Relaxed structures from a DFT study of these cases:
- an O vacancy with added 2 H near the interface of amorphous HfO2 on amorphous InGaZnO4
- an O vacancy near the interface of amorphous HfO2 on amorphous InGaZnO4

They can include metastable forms and reference structures, such as a clean host or a free molecule. Learned potentials proposed many of the starting structures, and made any amorphous part.

A periodic cell (Ga20H2Hf40In20O159Zn20, charge +2), relaxed in r2SCAN:
261
Lattice="11 0 0 0 11 0 0 0 26.3517" pbc="T T T"
O 7.871 1.007 0.058
O 5.982 8.391 0.058
In 1.654 9.305 0.235
O 4.247 5.735 0.424
O 5.15 0.08 0.483
Ga 0.855 4.3 0.746
O 3.37 8.273 0.708
O 10.312 5.53 0.825
In 9.506 2.131 0.936
Zn 5.229 2.031 1.031
O 0.169 7.934 1.1
Zn 6.96 7.476 1.533
O 7.571 9.737 1.524
O 7.142 5.392 1.668
In 4.824 9.553 1.849
In 9.659 9.557 1.868
O 0.717 10.281 1.852
In 1.867 1.022 1.96
O 0.736 2.821 2.015
O 1.793 5.352 2.003
Zn 7.249 0.563 2.086
O 3.647 2.134 2.217
Ga 8.957 5.481 2.224
In 3.595 6.582 2.281
O 8.768 7.432 2.261
O 6.629 2.393 2.371
Ga 0.617 6.77 2.47
O 9.248 0.786 2.629
O 9.201 3.629 2.652
O 5.351 7.719 2.758
Zn 2.927 3.739 2.935
Zn 6.175 4.188 2.904
O 3.182 10.424 2.857
O 1.943 7.812 3.147
O 5.827 10.839 3.408
O 4.484 4.859 3.457
O 10.42 5.914 3.615
Ga 1.582 9.599 3.593
Zn 4.218 0.916 3.739
In 0.083 3.847 3.81
Zn 8.117 2.446 3.885
O 10.317 9.274 3.924
O 1.204 0.605 4.103
O 7.652 5.974 4.509
In 9.11 7.587 4.507
In 10.173 0.364 4.605
O 1.974 4.005 4.61
In 5.789 7.188 4.744
O 3.667 6.819 4.919
Ga 6.823 10.374 4.856
O 6.732 3.277 5.034
O 7.29 8.649 4.977
O 8.149 0.69 5.218
O 10.177 2.626 5.2
O 3.718 1.726 5.402
O 2.041 9.421 5.447
In 3.643 4.807 5.562
Ga 7.251 4.813 5.887
In 2.006 0.613 6.101
Zn 5.402 2.161 6.086
Ga 2.99 7.998 6.118
O 5.966 0.084 6.341
O 5.629 5.614 6.311
O 9.916 7.508 6.46
O 10.945 10.74 6.5
O 4.75 8.461 6.701
Zn 0.383 8.793 6.765
Ga 10.629 3.048 6.944
Ga 7.727 0.978 7.085
O 0.07 4.759 7.429
O 8.331 4.891 7.383
O 1.823 7.419 7.401
Ga 4.866 10.127 7.475
O 0.99 1.916 7.618
O 3.283 4.484 7.584
Ga 9.761 6.093 7.574
O 6.456 2.249 7.705
Zn 5.548 6.964 7.726
O 3.136 10.719 7.708
O 9.185 2.162 7.764
Zn 1.739 5.598 8.087
O 8.452 10.595 8.066
In 10.393 0.392 8.449
O 7.201 7.261 8.673
O 0.591 9.535 8.83
In 7.805 3.46 8.913
O 5.739 10.39 9.053
Zn 2.032 2.256 9.164
In 7.569 9.18 9.246
Ga 4.203 4.513 9.264
O 4.525 6.417 9.264
O 10.263 6.67 9.319
Ga 2.373 9.981 9.25
Zn 5.512 1.382 9.431
O 3.94 2.656 9.545
O 6.109 4.455 10.028
O 3.648 8.88 9.971
O 2.406 5.383 10.115
Ga 10.903 8.325 10.058
O 2.172 0.446 10.296
O 7.194 1.941 10.266
O 10.097 0.933 10.423
In 6.351 6.577 10.535
Ga 3.161 7.128 10.526
O 9.024 3.956 10.583
O 9.284 9.039 10.599
Ga 9.65 5.675 10.761
O 1.354 2.732 10.958
O 1.397 7.893 11.066
O 6.506 8.764 11.092
Ga 4.929 9.837 11.056
O 5.095 0.659 11.31
In 8.305 0.621 11.352
Zn 0.658 0.603 11.553
In 3.415 1.811 11.563
Ga 1.725 4.389 11.631
O 8.204 6.418 11.607
Zn 6.783 3.322 11.682
O 0.005 5.189 11.907
O 4.568 6.735 11.88
O 3.528 3.893 12.124
In 9.874 3.205 12.422
In 8.589 8.432 12.533
O 0.32 9.957 12.583
O 4.222 9.394 12.732
O 7.939 2.151 12.887
Ga 4.492 5.203 12.858
Ga 1.073 8.323 12.946
O 8.152 10.498 13.055
O 10.8 1.555 13.217
O 6.232 4.517 13.157
O 2.696 1.019 13.346
O 2.022 6.687 13.44
O 10.406 7.473 13.352
Zn 5.513 8.196 13.377
O 1.221 3.921 13.578
Zn 7.821 5.793 13.666
O 7.214 7.598 13.808
Zn 10.268 10.712 13.941
O 9.394 4.578 13.996
Hf 0.238 5.709 14.097
Zn 3.317 10.308 14.116
Hf 1.459 2.124 14.442
Hf 7.478 0.965 14.625
O 4.273 5.474 14.697
O 1.893 8.852 14.737
O 5.689 2.249 15.055
Hf 3.007 7.098 15.238
O 4.722 8.181 15.249
Hf 5.725 4.226 15.315
O 9.019 10.878 15.436
O 0.73 0.339 15.538
O 8.466 2.364 15.724
O 7.356 5.287 15.733
O 6.133 10.849 15.719
O 1.672 5.615 15.818
O 2.91 2.596 15.857
O 0.117 2.834 15.909
O 10.222 6.007 15.904
O 3.453 10.702 16.045
Hf 9.269 4.242 16.203
Hf 4.55 1.283 16.506
Hf 10.066 1.175 16.588
O 7.513 8.132 16.735
Hf 5.788 9.062 16.678
Hf 1.37 9.737 16.666
O 10.854 8.293 17.03
O 2.447 7.827 17.128
O 5.435 4.29 17.27
Hf 0.625 6.427 17.395
Hf 1.794 3.37 17.464
O 10.881 4.297 17.7
Hf 6.852 6.146 17.763
O 10.487 10.605 17.831
O 5.153 7.363 17.867
Hf 9.053 8.861 17.93
O 5.935 1.472 18.044
O 8.338 4.621 17.964
O 9.343 1.978 18.313
O 3.548 2.304 18.286
O 2.312 10.243 18.325
O 1.104 1.889 18.535
O 5.095 9.88 18.504
O 7.945 10.428 18.506
O 2.106 5.173 18.559
Hf 5.444 3.212 19.047
O 8.117 7.255 18.951
Hf 3.545 8.454 18.999
O 10.594 6.201 19.208
Hf 9.75 3.792 19.348
H 6.157 5.234 19.331
Hf 9.642 0.429 19.645
Hf 2.6 0.848 19.604
Hf 6.277 0.098 19.717
O 1.647 7.831 19.677
O 9.923 8.95 19.881
O 7.023 2.907 20.183
Hf 1.284 5.821 20.339
O 4.729 1.365 20.41
H 3.278 3.777 20.458
O 0.564 0.202 20.573
O 0.461 4.012 20.642
O 4.189 4.096 20.567
Hf 9.218 6.944 20.63
O 3.051 9.957 20.597
O 8.782 4.96 20.678
O 4.176 7.52 20.679
O 9.765 2.178 20.764
O 8.037 0.173 20.885
Hf 0.771 9.161 21.013
O 2.388 2.111 21.282
O 5.951 9.836 21.411
O 0.039 7.08 21.687
Hf 0.458 2.211 21.836
Hf 7.57 3.792 21.907
O 7.941 7.775 21.914
O 2.328 5.886 22.037
Hf 4.41 5.897 21.956
O 6.316 5.374 22.063
Hf 4.112 9.277 22.278
Hf 4.204 2.232 22.378
Hf 7.893 9.769 22.387
O 10.052 9.601 22.48
O 2.024 8.689 22.558
O 4.062 0.233 22.855
O 6.176 2.547 22.913
O 4.018 4.216 23.193
O 8.517 5.298 23.202
O 4.977 7.466 23.176
O 8.763 2.742 23.276
O 0.662 0.773 23.418
O 0.449 3.34 23.509
Hf 1.343 7.008 23.479
Hf 7.131 6.749 23.616
O 8.488 0.08 23.993
O 7.197 8.796 24.073
O 3.288 2.062 24.318
Hf 9.738 4.212 24.371
Hf 10.379 10.405 24.351
O 10.856 6.027 24.507
O 3.825 9.285 24.545
O 6.094 0.304 24.564
Hf 7.329 1.945 24.588
O 2.829 6.369 24.633
O 5.736 5.768 24.834
O 0.542 8.599 24.858
Hf 4.109 0.215 24.962
Hf 1.222 1.985 25.019
Hf 3.985 4.302 25.209
O 8.218 6.589 25.439
Hf 4.433 7.411 25.406
O 8.24 3.549 25.654
O 5.533 3.06 25.758
Hf 7.249 9.996 25.788
O 10.779 0.74 25.872
Hf 10.018 7.242 25.901
O 9.275 9.273 25.901
O 10.761 3.238 25.956
O 2.239 3.658 26.017
O 2.351 0.389 26.151
Zn 6.895 4.874 26.179

A periodic cell (Ga20H2Hf40In20O159Zn20, charge +4), relaxed in r2SCAN:
261
Lattice="11 0 0 0 11 0 0 0 26.3517" pbc="T T T"
O 5.993 8.386 0.043
O 7.877 1.016 0.053
In 1.659 9.304 0.264
O 4.25 5.72 0.404
O 5.17 0.068 0.482
O 3.381 8.268 0.713
Ga 0.863 4.309 0.752
O 10.29 5.509 0.779
Zn 5.24 2.044 1.03
In 9.473 2.164 0.964
O 0.182 7.924 1.106
Zn 6.966 7.478 1.53
O 7.568 9.749 1.528
O 7.144 5.399 1.673
In 4.831 9.556 1.873
In 9.66 9.567 1.881
O 0.718 10.285 1.863
In 1.867 1.03 1.981
O 0.767 2.845 2.03
O 1.796 5.375 1.995
Zn 7.253 0.565 2.119
O 3.659 2.135 2.21
Ga 8.965 5.487 2.209
O 8.781 7.44 2.236
In 3.609 6.571 2.284
O 6.655 2.402 2.35
Ga 0.641 6.792 2.498
O 9.253 0.792 2.636
O 9.211 3.639 2.659
O 5.358 7.716 2.754
Zn 2.929 3.734 2.939
Zn 6.189 4.186 2.918
O 3.188 10.434 2.86
O 1.97 7.83 3.156
O 5.829 10.845 3.424
O 4.489 4.857 3.452
O 10.423 5.923 3.601
Ga 1.595 9.61 3.609
Zn 4.222 0.928 3.745
In 0.09 3.859 3.82
Zn 8.138 2.453 3.906
O 10.318 9.273 3.931
O 1.208 0.605 4.114
O 7.658 5.974 4.508
In 9.11 7.587 4.507
In 10.177 0.362 4.617
O 1.98 4.015 4.614
In 5.793 7.183 4.743
O 3.675 6.816 4.928
Ga 6.825 10.371 4.871
O 6.736 3.277 5.032
O 7.29 8.645 4.978
O 8.153 0.687 5.228
O 10.175 2.63 5.201
O 3.722 1.734 5.409
O 2.047 9.424 5.463
In 3.656 4.801 5.563
Ga 7.257 4.813 5.887
In 2.013 0.618 6.112
Zn 5.408 2.161 6.09
Ga 2.995 7.995 6.126
O 5.633 5.607 6.315
O 5.976 0.08 6.362
O 9.921 7.511 6.46
O 10.949 10.746 6.511
O 4.752 8.459 6.716
Zn 0.385 8.798 6.759
Ga 10.633 3.046 6.945
Ga 7.731 0.976 7.092
O 0.072 4.758 7.432
O 8.332 4.892 7.388
O 1.831 7.427 7.419
Ga 4.869 10.123 7.486
O 0.99 1.916 7.634
O 3.288 4.478 7.591
Ga 9.764 6.092 7.565
O 6.457 2.249 7.714
Zn 5.55 6.958 7.723
O 3.147 10.735 7.723
O 9.19 2.161 7.768
Zn 1.745 5.595 8.059
O 8.455 10.605 8.093
In 10.396 0.402 8.46
O 7.206 7.252 8.679
O 0.593 9.547 8.841
In 7.815 3.455 8.908
O 5.739 10.374 9.076
Zn 2.039 2.247 9.172
In 7.581 9.168 9.242
Ga 2.378 9.977 9.248
Ga 4.199 4.503 9.268
O 4.542 6.402 9.275
O 10.261 6.67 9.317
Zn 5.522 1.38 9.427
O 3.944 2.649 9.56
Ga 10.907 8.319 10.043
O 3.652 8.867 9.964
O 6.116 4.438 10.071
O 2.421 5.371 10.127
O 2.192 0.432 10.317
O 7.211 1.924 10.26
O 10.095 0.945 10.45
In 6.363 6.563 10.526
Ga 3.167 7.121 10.511
O 9.028 3.951 10.585
O 9.296 9.043 10.611
Ga 9.667 5.666 10.751
O 1.353 2.712 10.981
Ga 4.945 9.838 11.026
O 1.397 7.878 11.063
O 6.527 8.756 11.113
O 5.126 0.657 11.327
In 8.294 0.598 11.35
Zn 0.661 0.587 11.545
In 3.431 1.79 11.563
Ga 1.734 4.377 11.624
O 8.217 6.399 11.611
Zn 6.78 3.298 11.666
O 0.01 5.173 11.914
O 4.583 6.724 11.897
O 3.534 3.87 12.143
In 9.886 3.182 12.39
In 8.587 8.429 12.526
O 0.37 9.971 12.621
O 4.227 9.377 12.701
O 7.924 2.15 12.902
Ga 4.457 5.201 12.864
Ga 1.079 8.31 12.923
O 8.212 10.504 13.088
O 10.807 1.56 13.249
O 6.218 4.496 13.201
Zn 5.526 8.17 13.312
O 2.75 1.039 13.387
O 2.034 6.675 13.446
O 10.415 7.465 13.35
O 1.252 3.934 13.59
Zn 7.892 5.795 13.607
O 7.221 7.575 13.809
Zn 10.265 10.709 13.944
O 9.419 4.559 14.007
Hf 0.245 5.704 14.09
Zn 3.327 10.295 14.068
Hf 1.464 2.134 14.422
Hf 7.525 0.966 14.639
O 4.267 5.429 14.737
O 1.913 8.84 14.736
O 5.71 2.282 15.153
Hf 5.789 4.244 15.221
Hf 3.005 7.086 15.233
O 4.734 8.14 15.216
O 9.054 10.893 15.484
O 0.758 0.364 15.57
O 8.496 2.379 15.742
O 7.392 5.294 15.706
O 6.146 10.84 15.67
O 2.911 2.582 15.886
O 0.144 2.874 15.922
O 1.685 5.604 15.851
O 10.235 6.026 15.917
O 3.504 10.627 16.03
Hf 9.314 4.242 16.21
Hf 4.503 1.263 16.502
Hf 10.101 1.207 16.63
Hf 5.749 9.089 16.606
Hf 1.407 9.737 16.614
O 7.557 8.181 16.663
O 10.888 8.326 17.01
O 2.487 7.818 17.142
O 5.421 4.5 17.426
Hf 0.633 6.457 17.406
Hf 1.755 3.366 17.457
H 4.695 5.126 17.612
Hf 7.061 6.371 17.564
O 10.875 4.31 17.744
O 5.282 7.256 17.803
Hf 9.109 8.952 17.916
O 10.455 10.637 17.873
O 5.924 1.429 18.012
O 8.339 4.712 17.95
O 9.3 2.008 18.336
O 3.506 2.25 18.309
O 2.3 10.254 18.3
O 5.083 9.81 18.45
O 1.024 1.85 18.455
O 7.91 10.434 18.527
O 2.167 5.159 18.59
O 8.162 7.342 18.923
Hf 3.48 8.499 19.038
Hf 5.448 2.985 19.172
O 10.607 6.25 19.199
Hf 9.68 3.827 19.382
Hf 2.461 0.851 19.585
H 3.584 4.745 19.589
Hf 9.609 0.48 19.682
O 1.621 7.861 19.693
Hf 6.268 10.944 19.737
O 9.924 9.009 19.879
O 7.133 3.186 20.093
O 4.35 4.54 20.178
Hf 1.26 5.823 20.372
O 4.917 1.46 20.474
O 0.56 0.237 20.556
O 0.439 4.023 20.626
Hf 9.241 7.017 20.637
O 3.069 10.006 20.571
O 8.819 5.053 20.727
O 4.163 7.566 20.677
O 9.758 2.207 20.807
O 7.992 0.208 20.897
Hf 0.739 9.192 21.049
O 2.423 2.095 21.281
O 5.947 9.793 21.396
O 0.037 7.108 21.694
Hf 0.479 2.261 21.867
Hf 4.413 5.913 21.942
O 7.96 7.803 21.927
Hf 7.598 3.859 21.968
O 6.329 5.427 22.035
O 2.326 5.922 22.034
Hf 4.091 9.259 22.306
Hf 4.195 2.195 22.438
Hf 7.908 9.796 22.421
O 10.063 9.63 22.465
O 2.027 8.71 22.55
O 4.069 0.211 22.87
O 6.195 2.581 22.881
O 4.021 4.194 23.102
O 4.984 7.489 23.166
O 8.777 2.77 23.322
O 8.494 5.301 23.25
O 0.67 0.799 23.418
O 0.464 3.375 23.527
Hf 1.349 7.026 23.51
Hf 7.125 6.78 23.633
O 8.505 0.094 23.995
O 7.194 8.826 24.072
O 3.316 2.064 24.345
Hf 9.745 4.23 24.429
Hf 10.388 10.421 24.38
O 10.851 6.052 24.501
O 6.098 0.327 24.557
Hf 7.322 1.973 24.611
O 2.848 6.349 24.609
O 3.814 9.274 24.551
O 5.728 5.761 24.806
O 0.556 8.61 24.862
Hf 4.117 0.196 24.994
Hf 1.229 1.98 25.044
Hf 3.979 4.311 25.173
O 8.204 6.619 25.445
Hf 4.439 7.411 25.426
O 5.537 3.07 25.738
O 8.241 3.564 25.698
Hf 7.25 10.017 25.804
O 10.799 0.726 25.878
Hf 10.01 7.255 25.917
O 9.28 9.288 25.905
O 10.768 3.211 25.976
O 2.239 3.68 25.995
O 2.362 0.395 26.162
Zn 6.872 4.885 26.19

A periodic cell (Ga20H2Hf40In20O159Zn20, charge +4), relaxed in r2SCAN:
261
Lattice="11 0 0 0 11 0 0 0 26.3517" pbc="T T T"
O 7.853 1.034 0.053
O 5.982 8.394 0.051
In 1.651 9.321 0.266
O 4.243 5.728 0.407
O 5.156 0.078 0.479
O 3.37 8.282 0.718
Ga 0.847 4.327 0.756
O 10.28 5.53 0.802
Zn 5.229 2.053 1.033
In 9.451 2.184 0.962
O 0.178 7.942 1.11
Zn 6.957 7.501 1.548
O 7.551 9.766 1.537
O 7.134 5.418 1.686
In 4.82 9.572 1.876
In 9.649 9.589 1.886
O 0.71 10.302 1.866
In 1.857 1.047 1.983
O 0.761 2.864 2.036
O 1.788 5.39 1.999
Zn 7.241 0.582 2.123
O 3.651 2.15 2.215
Ga 8.953 5.505 2.23
O 8.777 7.462 2.234
O 6.649 2.421 2.346
In 3.601 6.584 2.287
Ga 0.633 6.808 2.5
O 9.244 0.81 2.637
O 9.203 3.655 2.669
O 5.347 7.734 2.763
Zn 2.918 3.75 2.941
Zn 6.178 4.199 2.923
O 3.18 10.45 2.862
O 1.962 7.843 3.163
O 5.821 10.864 3.431
O 4.48 4.871 3.456
O 10.417 5.943 3.612
Ga 1.59 9.624 3.614
Zn 4.211 0.944 3.75
In 0.086 3.878 3.826
Zn 8.132 2.465 3.906
O 10.314 9.295 3.935
O 1.211 0.618 4.12
O 7.661 5.995 4.506
In 9.112 7.609 4.514
In 10.18 0.384 4.621
O 1.978 4.03 4.622
In 5.79 7.203 4.751
O 3.672 6.829 4.938
Ga 6.826 10.391 4.872
O 6.734 3.295 5.03
O 7.291 8.665 4.979
O 8.157 0.705 5.231
O 10.188 2.643 5.211
O 3.724 1.748 5.419
O 2.049 9.437 5.469
In 3.656 4.813 5.569
Ga 7.263 4.831 5.883
In 2.019 0.628 6.12
Zn 5.412 2.175 6.098
Ga 3 8.011 6.136
O 5.64 5.623 6.316
O 5.985 0.097 6.367
O 9.93 7.531 6.464
O 10.954 10.762 6.516
O 4.761 8.471 6.718
Zn 0.396 8.816 6.765
Ga 10.649 3.062 6.954
Ga 7.743 0.994 7.097
O 0.088 4.775 7.435
O 8.345 4.909 7.379
O 1.84 7.443 7.434
Ga 4.884 10.135 7.491
O 1.005 1.93 7.65
O 3.303 4.487 7.601
Ga 9.778 6.107 7.563
O 6.468 2.265 7.716
Zn 5.559 6.97 7.729
O 3.159 10.738 7.729
O 9.202 2.179 7.773
Zn 1.762 5.608 8.071
O 8.466 10.632 8.113
In 10.413 0.422 8.463
O 7.215 7.266 8.685
In 7.819 3.478 8.905
O 0.618 9.575 8.854
O 5.752 10.384 9.08
Zn 2.068 2.256 9.185
In 7.589 9.181 9.244
Ga 4.22 4.513 9.278
O 4.551 6.419 9.283
O 10.273 6.692 9.313
Ga 2.407 9.989 9.265
Zn 5.538 1.378 9.437
O 3.969 2.654 9.573
Ga 10.924 8.335 10.039
O 3.671 8.881 10.005
O 6.131 4.458 10.065
O 2.44 5.376 10.135
O 2.239 0.451 10.329
O 7.213 1.957 10.269
O 10.123 0.978 10.453
In 6.372 6.577 10.534
Ga 3.188 7.124 10.528
O 9.059 3.973 10.559
O 9.317 9.066 10.612
Ga 9.682 5.689 10.747
O 1.368 2.721 10.999
O 1.409 7.879 11.06
O 6.548 8.766 11.124
Ga 4.959 9.831 11.08
In 8.309 0.612 11.32
O 5.16 0.646 11.353
Zn 0.696 0.622 11.534
In 3.477 1.797 11.587
Ga 1.771 4.387 11.634
O 8.229 6.411 11.612
Zn 6.806 3.334 11.686
O 0.034 5.192 11.904
O 4.6 6.715 11.916
O 3.575 3.876 12.134
In 9.933 3.193 12.349
In 8.574 8.439 12.516
O 0.478 10.017 12.637
O 4.242 9.362 12.759
O 7.997 2.174 12.87
Ga 4.525 5.178 12.889
Ga 1.1 8.33 12.915
O 8.277 10.526 13.063
O 10.853 1.583 13.25
O 6.263 4.5 13.226
O 10.43 7.501 13.33
O 2.812 1.059 13.43
Zn 5.521 8.136 13.368
O 2.037 6.723 13.473
O 1.297 3.975 13.583
Zn 7.866 5.786 13.609
O 7.238 7.592 13.824
Zn 10.297 10.721 13.903
O 9.447 4.569 13.987
Hf 0.246 5.729 14.067
Zn 3.296 10.294 14.1
Hf 1.49 2.166 14.413
Hf 7.606 1.025 14.601
O 4.271 5.432 14.744
O 1.921 8.874 14.807
O 5.76 2.296 15.123
Hf 2.99 7.08 15.264
O 4.758 8.057 15.307
Hf 5.771 4.259 15.361
O 9.141 10.949 15.445
O 0.853 0.396 15.63
O 6.282 10.851 15.594
O 8.546 2.409 15.748
O 7.424 5.342 15.694
O 2.947 2.635 15.862
O 0.181 2.909 15.903
O 1.708 5.592 15.894
O 10.263 6.054 15.888
O 3.745 10.584 16.06
Hf 9.344 4.267 16.176
Hf 4.516 1.343 16.464
Hf 5.684 9.261 16.546
Hf 10.164 1.234 16.641
Hf 1.313 9.709 16.678
O 7.388 8.164 16.779
O 10.81 8.317 17.055
O 2.442 7.835 17.184
Hf 1.788 3.434 17.433
O 5.6 4.411 17.403
Hf 0.611 6.461 17.429
Hf 7.041 6.25 17.588
O 10.896 4.347 17.72
O 8.393 4.741 17.936
H 4.516 6.255 17.931
O 10.438 10.632 17.875
O 5.848 1.374 18.011
O 5.095 7.026 18.037
Hf 9.014 8.934 17.961
O 9.316 2.037 18.329
O 3.492 2.338 18.285
O 2.311 10.318 18.275
O 1.033 1.907 18.428
O 5.135 9.683 18.496
O 7.89 10.473 18.534
O 2.15 5.218 18.62
O 8.111 7.287 18.945
Hf 5.422 3.081 19.06
Hf 3.405 8.573 19.11
O 10.575 6.237 19.223
Hf 9.725 3.852 19.374
Hf 2.474 0.92 19.581
H 3.572 4.776 19.599
Hf 9.562 0.506 19.671
O 1.546 7.912 19.722
Hf 6.212 10.978 19.753
O 9.846 8.998 19.898
O 7.048 3.168 20.093
O 4.332 4.562 20.192
O 4.809 1.462 20.424
Hf 1.237 5.86 20.399
O 0.515 0.257 20.543
O 0.431 4.046 20.642
O 3.059 10.062 20.572
O 8.773 5.03 20.693
Hf 9.194 6.995 20.665
O 4.09 7.614 20.739
O 9.72 2.236 20.803
O 7.947 0.234 20.899
Hf 0.648 9.229 21.088
O 2.37 2.12 21.285
O 5.91 9.824 21.427
O 10.99 7.111 21.723
Hf 0.435 2.266 21.876
Hf 7.564 3.851 21.944
O 7.915 7.826 21.925
O 6.31 5.436 22.036
Hf 4.392 5.925 21.959
O 2.301 5.944 22.059
Hf 4.055 9.27 22.326
Hf 4.17 2.205 22.404
Hf 7.857 9.817 22.428
O 10.026 9.646 22.477
O 1.98 8.745 22.552
O 4.034 0.234 22.872
O 6.163 2.578 22.87
O 4 4.209 23.101
O 8.495 5.327 23.209
O 4.972 7.504 23.185
O 8.738 2.789 23.322
O 0.636 0.811 23.422
O 0.426 3.388 23.532
Hf 1.323 7.051 23.526
Hf 7.111 6.787 23.632
O 8.478 0.111 24
O 7.186 8.831 24.087
O 3.284 2.087 24.333
Hf 9.71 4.254 24.425
Hf 10.354 10.44 24.398
O 10.837 6.066 24.522
O 6.075 0.331 24.551
Hf 7.287 1.991 24.613
O 2.827 6.374 24.621
O 3.791 9.295 24.557
O 5.713 5.763 24.805
O 0.53 8.631 24.873
Hf 4.093 0.225 24.989
Hf 1.204 2.004 25.044
Hf 3.965 4.313 25.17
O 8.197 6.604 25.44
Hf 4.426 7.42 25.431
O 5.513 3.062 25.727
O 8.213 3.583 25.696
Hf 7.223 10.032 25.812
O 10.772 0.749 25.885
Hf 9.993 7.267 25.934
O 9.255 9.3 25.918
O 10.744 3.237 25.979
O 2.219 3.697 25.996
O 2.341 0.417 26.162
Zn 6.864 4.92 26.199
